Relaxed structures from a DFT study of P substituting for Cu at the (101)[010] symmetric tilt grain boundary in θ-CuAl2

They can include metastable forms and reference structures, such as a clean host or a free molecule. Learned potentials proposed many of the starting structures, and made any amorphous part.

A periodic cell (112 Al and 56 Cu atoms), relaxed in r2SCAN with the first 28 atoms held:
168
Lattice="9.0021 -3.8423 0 6.0014 7.6847 0 0 0 26.5595" pbc="T T T"
Cu 6.043 -1.487 0
Al 4.078 0.1 0
Al 10.079 0.101 0
Al 1.006 0.968 0
Al 7.007 0.969 0
Cu 3.042 2.355 0
Cu 9.043 2.356 0
Al 7.079 3.943 0
Al 13.08 3.943 0
Al 4.006 4.811 0
Al 10.007 4.811 0
Cu 6.042 6.198 0
Al 8.067 -1.391 1.569
Al 5.066 2.451 1.569
Al 11.068 2.452 1.569
Al 8.067 6.294 1.569
Cu 8.968 -3.787 1.955
Cu 5.968 0.055 1.955
Cu 11.969 0.055 1.955
Cu 8.968 3.897 1.955
Cu 8.968 -3.787 24.604
Cu 5.968 0.055 24.604
Cu 11.969 0.055 24.604
Cu 8.968 3.897 24.604
Al 8.067 -1.391 24.991
Al 5.066 2.451 24.991
Al 11.068 2.452 24.991
Al 8.067 6.294 24.991
Al 2.106 1.587 2.364
Al 8.105 1.589 2.362
Al 5.104 5.43 2.363
Al 11.105 5.432 2.36
Al 3.973 0.082 3.497
Al 9.973 0.081 3.496
Al 6.971 3.923 3.498
Al 12.971 3.927 3.498
Cu 9.01 -2.255 3.805
Cu 6.01 1.589 3.804
Cu 12.009 1.589 3.804
Cu 9.009 5.43 3.803
Al 6.968 -0.758 4.169
Al 3.97 3.085 4.163
Al 9.967 3.086 4.17
Al 6.967 6.924 4.165
Al 2.06 1.584 5.347
Al 8.062 1.587 5.349
Al 11.063 5.429 5.35
Al 5.057 5.424 5.352
Cu 3.016 -0.768 5.685
Cu 9.022 -0.762 5.687
Cu 6.016 3.077 5.689
Cu 12.016 3.084 5.686
Al 8.064 -3.105 6.028
Al 5.065 0.733 6.021
Al 11.07 0.742 6.028
Al 8.069 4.571 6.026
Al 6.982 -0.753 7.216
Al 3.975 3.085 7.211
Al 9.983 3.089 7.225
Al 6.97 6.915 7.2
Cu 3.02 0.742 7.544
Cu 9.035 0.75 7.55
Cu 6.026 4.577 7.556
Cu 12.024 4.587 7.562
Al 3.987 -1.598 7.894
Al 9.981 -1.603 7.896
Al 7.002 2.241 7.888
Al 12.974 2.226 7.888
Al 5.095 0.746 9.046
Al 8.076 -3.107 9.055
Al 11.074 0.73 9.097
Al 8.084 4.588 9.079
Cu 6.034 -1.594 9.442
Cu 3.038 2.244 9.416
Cu 9.054 2.237 9.448
Cu 6.021 6.056 9.429
Al 2.055 -0.096 9.72
Al 8.101 -0.104 9.727
Al 5.061 3.73 9.76
Al 11.096 3.75 9.764
Al 9.955 -1.615 10.909
Al 3.972 -1.549 10.911
Al 12.947 2.233 10.927
Al 6.99 2.264 10.891
Cu 6.151 -0.059 11.287
Cu 3.035 3.751 11.327
Cu 9.109 3.799 11.279
Cu 6.032 7.62 11.253
Al 4.143 1.474 11.586
Al 7.131 -2.402 11.661
Al 10.036 1.402 11.694
Al 6.984 5.206 11.68
Al 2.06 -0.11 12.622
Al 5.022 3.778 13.018
Cu 6.144 1.495 13.215
Cu 9.118 5.354 13.219
Al 5.255 -1.057 13.258
Al 11.031 -1.115 13.318
Al 8.116 -0.18 13.288
Cu 12.065 1.473 13.281
Al 8.174 2.847 13.255
Al 14.097 2.938 13.276
Al 11.042 3.727 13.269
Al 7.215 5.595 14.839
Al 7.054 -2.418 14.892
Cu 2.364 0.69 14.857
Al 10.029 1.42 14.854
Al 4.478 1.799 14.947
Cu 6.153 -0.033 15.225
Cu 3.065 3.83 15.247
Cu 9.07 3.876 15.228
Cu 8.997 -3.83 15.301
Al 3.938 -1.421 15.602
Al 7.04 2.312 15.64
Al 12.927 2.301 15.633
Al 9.786 -1.479 15.722
Al 5.062 3.751 16.825
Al 11.06 3.82 16.761
Al 8.002 0.008 16.878
Al 1.946 -0.162 17.031
Cu 5.981 -1.546 17.108
Cu 3.007 2.209 17.071
Cu 9.056 2.302 17.099
Cu 5.962 6.067 17.122
Al 8.029 -3.077 17.51
Al 11.042 0.74 17.456
Al 5.088 0.774 17.536
Al 8.035 4.614 17.456
Al 3.952 -1.578 18.667
Al 9.964 -1.574 18.667
Al 12.94 2.245 18.676
Al 6.994 2.268 18.683
Cu 2.998 0.768 19.034
Cu 9.023 0.791 19.014
Cu 5.991 4.582 19.007
Cu 11.991 4.615 18.988
Al 6.959 -0.727 19.348
Al 3.952 3.084 19.335
Al 9.967 3.121 19.331
Al 6.9 6.914 19.437
Al 8.021 -3.075 20.534
Al 11.053 0.756 20.524
Al 8.036 4.586 20.542
Al 5.034 0.747 20.552
Cu 2.992 -0.76 20.886
Cu 9.002 -0.743 20.87
Cu 5.991 3.088 20.882
Cu 11.992 3.1 20.871
Al 2.034 1.595 21.216
Al 8.039 1.6 21.21
Al 5.026 5.43 21.213
Al 11.037 5.441 21.208
Al 6.958 -0.751 22.389
Al 3.954 3.086 22.398
Al 9.957 3.093 22.391
Al 6.95 6.924 22.403
Cu 8.995 -2.248 22.752
Cu 5.997 1.592 22.759
Cu 11.992 1.595 22.754
Cu 8.996 5.434 22.765
Al 3.96 0.084 23.074
Al 9.964 0.085 23.068
Al 6.961 3.925 23.072
Al 12.963 3.929 23.065
Al 2.093 1.591 24.199
Al 8.098 1.587 24.199
Al 5.093 5.43 24.2
Al 11.1 5.432 24.201

A slab (112 Al, 55 Cu and 1 P atoms), relaxed in r2SCAN with the first 28 atoms held:
168
Lattice="9.0021 -3.8423 0 6.0014 7.6847 0 0 0 38.04" pbc="T T F"
Cu 5.957 0.001 16.125
Cu 11.958 0.001 16.125
Cu 8.958 3.843 16.125
Cu 14.96 3.843 16.125
Al 8.061 -1.443 16.526
Al 5.061 2.399 16.526
Al 11.062 2.399 16.526
Al 8.061 6.241 16.526
Cu 6.03 -1.553 18.077
Al 4.078 0.04 18.078
Al 10.079 0.041 18.078
Al 1.004 0.894 18.084
Al 7.005 0.895 18.084
Cu 3.03 2.289 18.077
Cu 9.031 2.29 18.077
Al 7.079 3.883 18.078
Al 13.08 3.883 18.078
Al 4.005 4.737 18.084
Al 10.006 4.737 18.084
Cu 6.03 6.132 18.077
Al 8.042 -1.456 19.645
Al 5.041 2.386 19.645
Al 11.043 2.386 19.645
Al 8.042 6.228 19.645
Cu 5.951 -0.002 20.035
Cu 11.953 -0.001 20.035
Cu 8.952 3.841 20.035
Cu 14.954 3.84 20.035
Al 7.318 -2.092 6.5
Al 4.314 1.749 6.501
Al 10.316 1.749 6.498
Al 7.312 5.589 6.5
Cu 5.969 -0.021 6.764
Cu 11.971 -0.022 6.762
Cu 8.97 3.821 6.763
Cu 14.972 3.82 6.762
Al 3.99 -1.564 7.147
Al 9.993 -1.563 7.145
Al 6.992 2.279 7.147
Al 12.994 2.278 7.143
Al 2.008 -0.075 8.305
Al 8.012 -0.075 8.305
Al 5.009 3.769 8.305
Al 11.012 3.766 8.304
Cu 5.997 -1.616 8.653
Cu 2.995 2.227 8.655
Cu 8.998 2.226 8.654
Cu 5.996 6.069 8.655
Al 8.016 -3.141 9.008
Al 5.014 0.702 9.008
Al 11.015 0.702 9.006
Al 8.014 4.544 9.008
Al 3.955 -1.64 10.18
Al 9.956 -1.64 10.181
Al 6.956 2.202 10.181
Al 12.956 2.201 10.18
Cu 2.978 0.694 10.529
Cu 8.981 0.694 10.529
Cu 5.979 4.536 10.529
Cu 11.981 4.537 10.528
Al 6.945 -0.799 10.856
Al 3.943 3.043 10.857
Al 9.946 3.043 10.856
Al 6.943 6.885 10.856
Al 8.026 -3.152 12.045
Al 5.026 0.689 12.045
Al 11.028 0.69 12.046
Al 8.026 4.531 12.045
Cu 2.983 -0.81 12.396
Cu 8.984 -0.809 12.398
Cu 5.983 3.033 12.397
Cu 11.985 3.033 12.396
Al 2.024 1.539 12.721
Al 8.025 1.539 12.722
Al 5.024 5.382 12.72
Al 11.027 5.382 12.721
Al 6.94 -0.812 13.909
Al 3.938 3.03 13.909
Al 9.941 3.03 13.908
Al 6.939 6.872 13.909
Cu 8.983 -2.308 14.27
Cu 5.981 1.534 14.271
Cu 11.983 1.535 14.271
Cu 8.983 5.377 14.27
Al 3.949 0.022 14.592
Al 9.95 0.022 14.592
Al 6.95 3.864 14.591
Al 12.952 3.865 14.59
Al 2.083 1.533 15.721
Al 8.084 1.532 15.721
Al 5.084 5.375 15.719
Al 11.085 5.375 15.72
Al 2.08 1.532 20.45
Al 8.082 1.533 20.451
Al 5.082 5.375 20.45
Al 11.08 5.373 20.453
Al 3.942 0.03 21.578
Al 9.951 0.025 21.58
Al 6.948 3.867 21.579
Al 12.949 3.867 21.575
Cu 8.982 -2.307 21.889
Cu 5.983 1.535 21.892
Cu 11.986 1.528 21.897
Cu 8.98 5.376 21.897
Al 9.942 3.029 22.246
Al 6.943 6.875 22.244
Al 6.94 -0.812 22.251
Al 3.938 3.023 22.253
Al 2.026 1.534 23.44
Al 8.034 1.535 23.437
Al 5.038 5.375 23.439
Al 11.027 5.373 23.429
Cu 2.981 -0.811 23.784
Cu 8.983 -0.812 23.776
Cu 5.986 3.024 23.78
Cu 11.984 3.021 23.772
Al 8.035 -3.159 24.111
Al 5.024 0.687 24.12
Al 11.033 0.678 24.127
Al 8.033 4.526 24.126
Al 6.947 -0.81 25.297
Al 3.953 3.031 25.324
Al 9.943 3.033 25.316
Al 6.94 6.876 25.324
Cu 5.989 4.533 25.644
Cu 11.988 4.52 25.625
Cu 2.975 0.694 25.654
Cu 8.987 0.688 25.654
Al 3.936 -1.663 25.981
Al 9.953 -1.651 25.975
Al 6.948 2.189 25.999
Al 12.964 2.191 25.992
Al 8.044 -3.134 27.154
Al 5.025 0.695 27.179
Al 11.052 0.697 27.169
Al 8.025 4.539 27.188
Cu 5.974 -1.64 27.457
Cu 3 2.2 27.527
Cu 9.003 2.187 27.524
Cu 6.001 6.038 27.53
Al 11.027 3.698 27.84
Al 8.028 -0.167 27.859
Al 2.028 -0.137 27.865
Al 5.028 3.695 27.859
Al 3.958 -1.649 29.005
Al 9.972 -1.589 29.046
Al 6.945 2.205 29.022
Al 12.971 2.202 29.009
Cu 6.001 -0.142 29.383
Cu 2.983 3.705 29.437
Cu 8.98 3.72 29.396
Cu 5.979 7.624 29.406
Al 6.875 -2.452 29.62
Al 10.038 1.463 29.706
Al 4.001 1.408 29.753
Al 6.956 5.267 29.761
Al 2.111 -0.149 30.778
Al 7.995 0.047 30.826
Al 5.017 3.746 30.882
Al 10.968 3.814 30.949
Cu 6.012 1.454 31.297
Cu 12.063 1.519 31.285
Cu 9.012 5.296 31.294
P 9.197 -2.408 31.398
Al 4.737 -0.67 31.538
Al 7.64 3.254 31.549
Al 13.581 3.353 31.469
Al 10.598 -0.378 31.608

A slab (112 Al, 55 Cu and 1 P atoms), relaxed in r2SCAN with the first 28 atoms held:
168
Lattice="9.0021 -3.8423 0 6.0014 7.6847 0 0 0 38.04" pbc="T T F"
Cu 5.957 0.001 16.125
Cu 11.958 0.001 16.125
Cu 8.958 3.843 16.125
Cu 14.96 3.843 16.125
Al 8.061 -1.443 16.526
Al 5.061 2.399 16.526
Al 11.062 2.399 16.526
Al 8.061 6.241 16.526
Cu 6.03 -1.553 18.077
Al 4.078 0.04 18.078
Al 10.079 0.041 18.078
Al 1.004 0.894 18.084
Al 7.005 0.895 18.084
Cu 3.03 2.289 18.077
Cu 9.031 2.29 18.077
Al 7.079 3.883 18.078
Al 13.08 3.883 18.078
Al 4.005 4.737 18.084
Al 10.006 4.737 18.084
Cu 6.03 6.132 18.077
Al 8.042 -1.456 19.645
Al 5.041 2.386 19.645
Al 11.043 2.386 19.645
Al 8.042 6.228 19.645
Cu 5.951 -0.002 20.035
Cu 11.953 -0.001 20.035
Cu 8.952 3.841 20.035
Cu 14.954 3.84 20.035
P 8.391 -0.283 6.025
Al 7.047 -2.491 6.543
Al 10.062 1.526 6.501
Al 4.412 1.753 6.474
Al 7.365 5.521 6.504
Cu 6.091 -0.075 6.686
Cu 2.986 3.802 6.755
Cu 9.024 3.784 6.792
Cu 5.98 7.547 6.774
Al 10.025 -1.742 7.011
Al 4.076 -1.616 7.089
Al 12.951 2.242 7.082
Al 7.024 2.339 7.165
Al 2.078 -0.167 8.28
Al 11.041 3.712 8.319
Al 4.992 3.757 8.312
Al 8.01 -0.113 8.428
Cu 2.992 2.183 8.588
Cu 6.031 -1.628 8.686
Cu 9.006 2.234 8.702
Cu 6.012 6.025 8.652
Al 8.052 -3.172 9.026
Al 5.039 0.674 8.972
Al 11.054 0.7 8.989
Al 8.05 4.544 9.051
Al 9.974 -1.651 10.166
Al 3.983 -1.645 10.182
Al 6.95 2.188 10.188
Al 12.954 2.189 10.167
Cu 2.982 0.692 10.504
Cu 9.011 0.686 10.542
Cu 5.968 4.52 10.527
Cu 12.003 4.526 10.547
Al 3.937 3.025 10.844
Al 6.963 6.866 10.84
Al 6.927 -0.811 10.919
Al 9.96 3.05 10.877
Al 5.013 0.704 12.041
Al 11.05 0.68 12.047
Al 8.025 4.528 12.048
Al 8.041 -3.168 12.052
Cu 2.986 -0.808 12.386
Cu 8.992 -0.82 12.394
Cu 5.99 3.032 12.402
Cu 11.993 3.024 12.403
Al 2.034 1.535 12.712
Al 8.035 1.535 12.731
Al 5.03 5.375 12.729
Al 11.029 5.373 12.729
Al 6.947 -0.813 13.914
Al 3.944 3.029 13.912
Al 9.948 3.028 13.917
Al 6.944 6.87 13.908
Cu 8.989 -2.313 14.268
Cu 5.984 1.533 14.272
Cu 11.988 1.532 14.275
Cu 8.986 5.379 14.27
Al 3.947 0.025 14.586
Al 9.953 0.023 14.583
Al 6.949 3.867 14.595
Al 12.952 3.861 14.597
Al 2.084 1.532 15.72
Al 8.088 1.532 15.722
Al 5.085 5.374 15.723
Al 11.088 5.374 15.721
Al 8.084 1.533 20.45
Al 5.081 5.376 20.449
Al 11.085 5.373 20.448
Al 2.078 1.534 20.45
Al 3.948 0.03 21.576
Al 9.95 0.029 21.581
Al 6.95 3.87 21.573
Al 12.954 3.874 21.583
Cu 8.987 -2.306 21.895
Cu 5.985 1.535 21.89
Cu 11.987 1.535 21.894
Cu 8.987 5.375 21.895
Al 6.95 -0.81 22.249
Al 3.943 3.029 22.249
Al 6.947 6.873 22.247
Al 9.945 3.029 22.25
Al 2.034 1.53 23.438
Al 8.04 1.53 23.434
Al 5.041 5.374 23.433
Al 11.043 5.376 23.431
Cu 2.994 -0.816 23.776
Cu 8.995 -0.816 23.787
Cu 5.992 3.025 23.774
Cu 11.995 3.031 23.777
Al 8.042 -3.154 24.124
Al 5.04 0.686 24.118
Al 11.045 0.687 24.123
Al 8.046 4.523 24.12
Al 6.952 -0.801 25.317
Al 3.958 3.033 25.314
Al 9.963 3.035 25.315
Al 6.955 6.875 25.305
Cu 2.996 0.691 25.637
Cu 9.003 0.689 25.645
Cu 5.999 4.529 25.634
Cu 11.998 4.539 25.642
Al 9.955 -1.665 26.002
Al 3.963 -1.647 25.99
Al 6.968 2.189 25.982
Al 12.971 2.194 25.978
Al 8.052 -3.146 27.184
Al 5.051 0.697 27.171
Al 11.061 0.691 27.156
Al 8.048 4.543 27.163
Cu 6.007 -1.645 27.514
Cu 3.006 2.181 27.511
Cu 9.015 2.193 27.507
Cu 6.014 6.03 27.505
Al 2.027 -0.148 27.843
Al 5.044 3.672 27.844
Al 8.055 -0.167 27.858
Al 11.035 3.715 27.854
Al 3.981 -1.623 29.035
Al 6.993 2.192 29.032
Al 12.969 2.174 28.96
Al 9.979 -1.687 29.121
Cu 6.013 -0.127 29.395
Cu 2.982 3.714 29.37
Cu 9.004 3.741 29.373
Cu 6.005 7.58 29.413
Al 7.06 -2.406 29.722
Al 3.989 1.439 29.744
Al 10.028 1.468 29.695
Al 6.966 5.254 29.729
Al 2.039 -0.105 30.775
Al 8.02 0.021 30.85
Al 4.998 3.785 30.878
Al 11.058 3.799 30.886
Cu 12.014 1.472 31.245
Cu 6.012 1.49 31.276
Cu 9.053 5.303 31.27
Al 13.755 3.118 31.41
Al 10.581 -0.525 31.52
Al 7.675 3.262 31.533
Al 4.684 -0.589 31.55

A slab (112 Al and 56 Cu atoms), relaxed in r2SCAN with the first 28 atoms held:
168
Lattice="9.0021 -3.8423 0 6.0014 7.6847 0 0 0 38.04" pbc="T T F"
Cu 5.957 0.001 16.125
Cu 11.958 0.001 16.125
Cu 8.958 3.843 16.125
Cu 14.96 3.843 16.125
Al 8.061 -1.443 16.526
Al 5.061 2.399 16.526
Al 11.062 2.399 16.526
Al 8.061 6.241 16.526
Cu 6.03 -1.553 18.077
Al 4.078 0.04 18.078
Al 10.079 0.041 18.078
Al 1.004 0.894 18.084
Al 7.005 0.895 18.084
Cu 3.03 2.289 18.077
Cu 9.031 2.29 18.077
Al 7.079 3.883 18.078
Al 13.08 3.883 18.078
Al 4.005 4.737 18.084
Al 10.006 4.737 18.084
Cu 6.03 6.132 18.077
Al 8.042 -1.456 19.645
Al 5.041 2.386 19.645
Al 11.043 2.386 19.645
Al 8.042 6.228 19.645
Cu 5.951 -0.002 20.035
Cu 11.953 -0.001 20.035
Cu 8.952 3.841 20.035
Cu 14.954 3.84 20.035
Cu 8.539 0.422 6.332
Al 7.431 -1.959 6.424
Al 10.501 1.888 6.413
Al 4.276 1.718 6.488
Al 7.329 5.632 6.473
Cu 8.981 -3.827 6.749
Cu 6.008 0.003 6.705
Cu 3.024 3.835 6.741
Cu 8.966 3.837 6.741
Al 4.009 -1.53 7.103
Al 10.029 -1.532 7.1
Al 6.969 2.288 7.132
Al 13.06 2.279 7.109
Al 2.02 -0.06 8.281
Al 5.021 3.765 8.305
Al 10.998 3.774 8.301
Al 7.942 -0.143 8.545
Cu 5.98 -1.626 8.619
Cu 2.988 2.244 8.641
Cu 9.013 2.189 8.614
Cu 6.011 6.084 8.64
Al 8.014 -3.116 8.965
Al 5.015 0.707 8.982
Al 11.038 0.718 8.998
Al 8.008 4.522 8.977
Al 3.95 -1.646 10.16
Al 9.96 -1.634 10.179
Al 6.961 2.196 10.174
Al 12.973 2.205 10.169
Cu 2.978 0.695 10.512
Cu 5.994 4.54 10.517
Cu 11.988 4.531 10.508
Cu 9 0.712 10.567
Al 3.948 3.05 10.841
Al 9.952 3.038 10.841
Al 6.948 6.889 10.844
Al 6.905 -0.826 10.937
Al 8.036 -3.163 12.044
Al 5.013 0.703 12.042
Al 8.033 4.529 12.032
Al 11.039 0.686 12.056
Cu 2.986 -0.813 12.384
Cu 8.989 -0.815 12.408
Cu 5.985 3.033 12.389
Cu 11.988 3.032 12.386
Al 2.026 1.531 12.72
Al 8.023 1.541 12.733
Al 5.029 5.379 12.715
Al 11.028 5.377 12.713
Al 6.94 -0.819 13.92
Al 3.94 3.031 13.905
Al 9.946 3.03 13.909
Al 6.943 6.87 13.906
Cu 8.989 -2.312 14.275
Cu 5.981 1.536 14.27
Cu 11.987 1.536 14.269
Cu 8.984 5.375 14.265
Al 3.953 0.019 14.582
Al 9.954 0.022 14.598
Al 6.952 3.865 14.585
Al 12.953 3.867 14.583
Al 2.087 1.53 15.72
Al 8.083 1.535 15.72
Al 5.084 5.376 15.72
Al 11.086 5.373 15.721
Al 5.079 5.377 20.448
Al 11.082 5.375 20.449
Al 2.078 1.534 20.45
Al 8.083 1.533 20.451
Al 3.948 0.031 21.578
Al 9.95 0.029 21.579
Al 6.947 3.87 21.571
Al 12.951 3.873 21.58
Cu 8.985 -2.305 21.893
Cu 5.985 1.535 21.891
Cu 11.986 1.534 21.895
Cu 8.984 5.375 21.894
Al 6.948 -0.81 22.25
Al 3.942 3.027 22.25
Al 9.945 3.03 22.249
Al 6.946 6.875 22.249
Al 2.033 1.529 23.437
Al 8.04 1.531 23.433
Al 5.04 5.374 23.432
Al 11.041 5.375 23.43
Cu 2.992 -0.816 23.775
Cu 8.994 -0.816 23.785
Cu 5.992 3.025 23.773
Cu 11.993 3.031 23.777
Al 8.041 -3.155 24.122
Al 5.039 0.687 24.117
Al 11.044 0.687 24.123
Al 8.046 4.521 24.119
Al 6.951 -0.801 25.314
Al 3.958 3.033 25.313
Al 9.963 3.035 25.316
Al 6.954 6.875 25.303
Cu 2.995 0.691 25.636
Cu 9.001 0.69 25.644
Cu 5.999 4.529 25.632
Cu 11.997 4.539 25.641
Al 9.956 -1.665 26
Al 3.962 -1.647 25.99
Al 6.968 2.19 25.982
Al 12.971 2.194 25.977
Al 8.053 -3.146 27.18
Al 5.05 0.698 27.17
Al 11.061 0.691 27.154
Al 8.048 4.541 27.163
Cu 6.008 -1.646 27.512
Cu 3.006 2.181 27.509
Cu 9.015 2.193 27.507
Cu 6.015 6.03 27.502
Al 2.028 -0.148 27.842
Al 5.044 3.672 27.842
Al 8.055 -0.167 27.857
Al 11.035 3.715 27.854
Al 3.98 -1.624 29.033
Al 6.993 2.193 29.032
Al 12.971 2.175 28.957
Al 9.981 -1.686 29.122
Cu 6.013 -0.126 29.392
Cu 2.983 3.714 29.368
Cu 9.004 3.74 29.375
Cu 6.006 7.581 29.407
Al 7.063 -2.405 29.72
Al 3.989 1.438 29.743
Al 10.031 1.468 29.694
Al 6.965 5.254 29.728
Al 2.038 -0.106 30.775
Al 8.021 0.022 30.848
Al 4.997 3.785 30.877
Al 11.062 3.8 30.881
Cu 12.016 1.474 31.243
Cu 6.012 1.49 31.274
Cu 9.053 5.303 31.268
Al 13.765 3.113 31.408
Al 4.686 -0.591 31.547
Al 10.585 -0.523 31.52
Al 7.669 3.266 31.535

A slab (112 Al, 55 Cu and 1 P atoms), relaxed in r2SCAN with the first 28 atoms held:
168
Lattice="9.0021 -3.8423 0 6.0014 7.6847 0 0 0 38.04" pbc="T T F"
Cu 5.957 0.001 16.125
Cu 11.958 0.001 16.125
Cu 8.958 3.843 16.125
Cu 14.96 3.843 16.125
Al 8.061 -1.443 16.526
Al 5.061 2.399 16.526
Al 11.062 2.399 16.526
Al 8.061 6.241 16.526
Cu 6.03 -1.553 18.077
Al 4.078 0.04 18.078
Al 10.079 0.041 18.078
Al 1.004 0.894 18.084
Al 7.005 0.895 18.084
Cu 3.03 2.289 18.077
Cu 9.031 2.29 18.077
Al 7.079 3.883 18.078
Al 13.08 3.883 18.078
Al 4.005 4.737 18.084
Al 10.006 4.737 18.084
Cu 6.03 6.132 18.077
Al 8.042 -1.456 19.645
Al 5.041 2.386 19.645
Al 11.043 2.386 19.645
Al 8.042 6.228 19.645
Cu 5.951 -0.002 20.035
Cu 11.953 -0.001 20.035
Cu 8.952 3.841 20.035
Cu 14.954 3.84 20.035
Al 10.343 1.758 6.416
Al 7.24 -2.175 6.461
Al 4.248 1.691 6.473
Al 7.327 5.614 6.466
Cu 5.995 -0.021 6.719
Cu 8.978 3.821 6.696
Cu 14.964 3.827 6.745
Cu 11.974 -0.027 6.766
Al 7.008 2.258 6.901
Al 3.984 -1.539 7.126
Al 13.011 2.257 7.118
Al 9.98 -1.563 7.154
Al 11.088 3.81 8.232
Al 2 -0.085 8.311
Al 7.974 -0.142 8.285
Al 5.075 3.712 8.27
Cu 5.985 -1.61 8.644
Cu 3.03 2.195 8.642
P 9.019 2.246 8.636
Cu 5.97 6.078 8.64
Al 8.015 -3.131 9.004
Al 11.111 0.644 9.027
Al 5.018 0.683 8.978
Al 7.976 4.615 8.986
Al 3.945 -1.656 10.165
Al 9.947 -1.634 10.162
Al 6.852 2.178 10.239
Al 12.952 2.22 10.178
Cu 2.974 0.685 10.525
Cu 8.984 0.75 10.479
Cu 5.98 4.521 10.51
Cu 11.966 4.539 10.52
Al 6.934 -0.773 10.844
Al 3.939 3.037 10.863
Al 9.969 3.079 10.935
Al 6.928 6.883 10.864
Al 8.031 -3.14 12.034
Al 11.03 0.702 12.022
Al 8.014 4.523 12.032
Al 5.016 0.682 12.053
Cu 2.982 -0.827 12.385
Cu 8.986 -0.795 12.371
Cu 5.96 3.045 12.421
Cu 12.009 3.04 12.407
Al 2.013 1.533 12.707
Al 8.037 1.559 12.717
Al 5.028 5.385 12.721
Al 11.032 5.385 12.725
Al 6.954 -0.808 13.903
Al 3.929 3.021 13.916
Al 9.953 3.031 13.93
Al 6.946 6.875 13.91
Cu 8.985 -2.303 14.266
Cu 5.984 1.533 14.275
Cu 11.987 1.534 14.271
Cu 8.981 5.369 14.268
Al 3.947 0.018 14.585
Al 9.951 0.027 14.572
Al 6.952 3.864 14.596
Al 12.96 3.871 14.593
Al 2.081 1.534 15.714
Al 8.091 1.528 15.724
Al 5.084 5.375 15.724
Al 11.082 5.375 15.719
Al 2.079 1.534 20.448
Al 8.081 1.533 20.449
Al 5.08 5.376 20.449
Al 11.082 5.375 20.449
Al 3.947 0.029 21.574
Al 9.947 0.029 21.575
Al 6.947 3.871 21.575
Al 12.949 3.871 21.574
Cu 8.986 -2.309 21.893
Cu 5.984 1.533 21.893
Cu 11.986 1.533 21.894
Cu 8.986 5.376 21.892
Al 6.947 -0.812 22.248
Al 3.944 3.03 22.249
Al 9.946 3.03 22.249
Al 6.946 6.873 22.249
Al 2.037 1.531 23.432
Al 8.039 1.532 23.434
Al 5.039 5.373 23.432
Al 11.041 5.374 23.431
Cu 2.992 -0.816 23.774
Cu 8.992 -0.815 23.775
Cu 5.991 3.027 23.774
Cu 11.994 3.027 23.775
Al 8.04 -3.157 24.121
Al 5.039 0.685 24.121
Al 11.039 0.685 24.12
Al 8.039 4.526 24.119
Al 6.954 -0.809 25.31
Al 3.953 3.032 25.311
Al 9.954 3.033 25.309
Al 6.955 6.874 25.31
Cu 2.991 0.688 25.637
Cu 8.993 0.689 25.638
Cu 5.993 4.53 25.637
Cu 11.994 4.531 25.638
Al 3.956 -1.655 25.986
Al 9.958 -1.655 25.986
Al 6.957 2.187 25.986
Al 12.959 2.187 25.986
Al 8.045 -3.148 27.166
Al 5.044 0.693 27.167
Al 11.046 0.693 27.166
Al 8.045 4.536 27.167
Cu 6.007 -1.657 27.505
Cu 3.007 2.185 27.506
Cu 9.008 2.185 27.505
Cu 6.007 6.027 27.505
Al 2.04 -0.158 27.848
Al 8.04 -0.157 27.849
Al 5.04 3.684 27.848
Al 11.041 3.686 27.849
Al 3.981 -1.657 29.033
Al 9.981 -1.657 29.032
Al 6.981 2.186 29.033
Al 12.982 2.185 29.03
Cu 5.995 -0.128 29.372
Cu 2.995 3.715 29.371
Cu 8.996 3.715 29.371
Cu 5.996 7.557 29.37
Al 6.978 -2.432 29.73
Al 3.978 1.41 29.731
Al 9.979 1.41 29.731
Al 6.978 5.252 29.731
Al 2 -0.084 30.883
Al 8 -0.084 30.884
Al 5 3.759 30.884
Al 11.001 3.759 30.885
Cu 9.023 -2.382 31.266
Cu 6.022 1.461 31.268
Cu 12.024 1.461 31.266
Cu 9.023 5.303 31.268
Al 4.679 -0.606 31.533
Al 10.679 -0.605 31.532
Al 7.679 3.237 31.532
Al 13.683 3.234 31.529
